Relaxed surfaces of CdSiIn2P4 (I-42m)

Miller indices refer to the conventional cell with roughly a = 5.8 Å, c = 11.1 Å. A slab's termination, or an adsorbate's site, needn't be the most stable one. Unless it was free, the lattice is the bulk crystal's, which may come from another functional.

A (110) slab (3 Cd, 6 In, 12 P and 3 Si atoms), relaxed in r2SCAN with the first 8 atoms held:
24
Lattice="6.9199 0 0 -2.0553 6.6076 0 0 0 24.833" pbc="T T F"
Si 0 0 11.293
P 2.138 0.729 11.293
Cd 2.432 3.304 11.293
P 4.804 4.349 11.293
P 5.881 0.765 13.147
In 3.46 0 13.344
In -1.028 3.304 13.344
P 1.394 4.068 13.54
P 2.521 0.99 6.987
P 4.668 3.907 6.987
Cd -1.749 6.382 7.556
Si 2.774 3.052 7.669
P 1.372 4.084 9.023
In 3.453 0.03 9.181
In 5.862 3.302 9.181
P 5.864 0.778 9.471
P 2.333 1.041 15.396
Si 2.424 3.31 15.427
P 4.564 4.071 15.396
Cd 6.853 0.05 15.502
In -0.799 2.969 17.049
In 1.792 6.489 17.049
P 1.525 3.972 17.372
P 6.005 0.674 17.92

A (102) slab (6 Cd, 12 In, 24 P and 6 Si atoms), relaxed in r2SCAN:
48
Lattice="5.8019 0 0 0 16.0893 0 0 0 24.7693" pbc="T T F"
P 4.489 8.022 6.934
P 4.244 12.222 7.099
P 4.222 15.779 7.23
P 4.67 3.842 7.344
Cd 3.226 5.951 7.692
In 3.236 9.986 7.761
In 3.173 1.921 7.879
Si 3.218 13.945 7.904
In 5.636 7.851 9.193
Si 5.703 3.876 9.309
P 1.234 5.704 9.325
Cd 5.724 11.882 9.272
P 1.503 13.924 9.271
In 5.756 15.942 9.307
P 1.224 2.026 9.431
P 1.461 9.838 9.568
P 4.418 3.827 11.193
P 4.135 7.97 11.313
P 4.105 11.641 11.331
In 2.782 5.797 11.373
Si 2.795 9.789 11.399
Cd 2.839 1.773 11.471
In 2.817 13.832 11.491
P 4.427 15.804 11.504
Cd 5.74 7.715 13.298
P 1.526 9.773 13.265
In 5.718 11.745 13.278
In 5.683 3.691 13.396
P 1.204 13.936 13.439
Si 5.696 15.789 13.37
P 1.234 1.518 13.456
P 1.517 5.661 13.576
P 4.362 15.739 15.201
P 4.125 7.463 15.339
P 4.135 3.784 15.444
Si 2.802 5.612 15.46
In 2.855 9.636 15.462
P 4.404 11.654 15.498
Cd 2.823 13.696 15.497
In 2.735 1.637 15.577
In 0.272 7.568 16.891
Si 0.317 11.633 16.866
In 0.335 15.592 17.008
Cd 0.325 3.538 17.077
P 1.769 5.646 17.426
P 1.321 9.799 17.54
P 1.343 13.355 17.671
P 1.588 1.467 17.835

A (101) slab (6 Cd, 12 In, 24 P and 6 Si atoms), relaxed in r2SCAN:
48
Lattice="5.8019 0 0 0 12.5649 0 0 0 29.8191" pbc="T T F"
P 4.751 4.506 7.756
P 1.855 10.543 7.839
Cd 0.016 12.103 8.052
In 3.125 3.077 8.81
In 0.322 8.764 8.902
P 1.413 6.545 8.968
P 3.969 0.563 9.242
Si 5.719 4.983 9.656
Si 2.828 11.22 9.768
P 4.162 9.464 10.336
P 1.228 3.237 10.4
In 2.85 7.313 10.937
In 5.749 1.149 11.084
P 4.475 5.465 11.505
P 1.51 11.738 11.534
Cd 2.855 3.631 12.382
Cd 5.742 9.841 12.376
P 1.574 7.981 13.088
P 4.437 1.74 13.185
In 5.762 6.075 13.599
In 2.84 12.369 13.624
P 4.15 10.301 14.336
P 1.263 4.021 14.373
Si 2.851 8.53 14.869
Si 5.752 2.28 14.95
P 4.164 6.789 15.446
P 1.249 0.51 15.483
In 2.861 4.735 16.22
In 5.741 11.007 16.195
P 1.536 9.07 16.634
P 4.475 2.829 16.731
Cd 2.841 0.969 17.443
Cd 5.756 7.179 17.437
P 1.574 5.345 18.314
P 4.411 11.637 18.285
In 2.848 9.661 18.735
In 5.751 3.497 18.882
P 4.129 7.573 19.419
P 1.261 1.346 19.483
Si 5.729 12.155 20.051
Si 2.818 5.827 20.163
P 1.068 10.248 20.577
In 3.223 2.046 20.917
P 4.314 4.265 20.851
In 0.224 7.734 21.009
Cd 2.917 11.272 21.767
P 4.756 0.267 21.98
P 1.85 6.304 22.064

A (103) slab (8 Cd, 16 In, 32 P and 8 Si atoms), relaxed in r2SCAN with the first 22 atoms held:
64
Lattice="10.7336 0 0 3.1362 11.1721 0 0 0 26.8946" pbc="T T F"
P 4.966 2.981 11.654
P 6.535 8.567 11.654
Cd 7.354 3.962 11.883
Cd 8.922 9.548 11.883
P 8.883 1.882 12.112
P 10.451 7.468 12.112
In 11.153 2.895 12.665
In 12.721 8.481 12.665
P 2.131 1.053 13.068
P 3.699 6.639 13.068
Si 4.218 1.829 13.447
Si 5.786 7.415 13.447
P 5.597 0.08 13.826
P 7.165 5.666 13.826
In 8.017 0.763 14.229
In 9.585 6.349 14.229
P 10.996 4.302 14.783
P 12.564 9.888 14.783
Cd 2.65 5.282 15.012
Cd 4.218 10.868 15.012
P 4.179 3.202 15.241
P 5.747 8.788 15.241
P 7.343 8.494 7.542
P 5.438 3.782 7.841
Si 5.591 9.663 8.12
P 9.374 1.45 8.285
P 11.378 7.1 8.344
In 7.879 3.476 8.487
In 9.687 8.978 8.456
Cd 3.026 8.23 8.69
P 4.659 5.659 8.822
P 2.743 0.564 8.916
Cd 0.838 2.359 9.076
In 5.009 1.734 9.431
In 6.659 7.019 9.575
P 9.847 11.002 9.933
P 8.533 5.376 9.992
Si 8.849 0.537 10.27
Si 10.643 6.151 10.256
P 11.939 4.332 10.665
P 13.38 9.951 10.673
In 3.64 5.045 11.068
In 5.072 10.613 11.143
In 8.026 9.809 15.751
In 6.39 4.274 15.858
P 8.145 2.407 16.233
P 9.753 7.99 16.167
Si 11.826 8.773 16.605
Si 10.218 3.248 16.66
P 2.464 7.034 16.87
P 0.963 1.507 16.994
In 4.912 7.473 17.338
In 3.421 2.181 17.455
Cd 7.328 0.573 17.798
P 4.792 0.009 17.974
P 5.805 5.243 18.15
Cd 8.778 6.72 18.223
In 1.818 5.166 18.411
In 3.428 10.74 18.432
P 10.118 4.456 18.577
P 11.829 9.803 18.592
Si 7.225 9.219 18.791
P 4.069 4.125 19.054
P 5.125 9.098 19.368
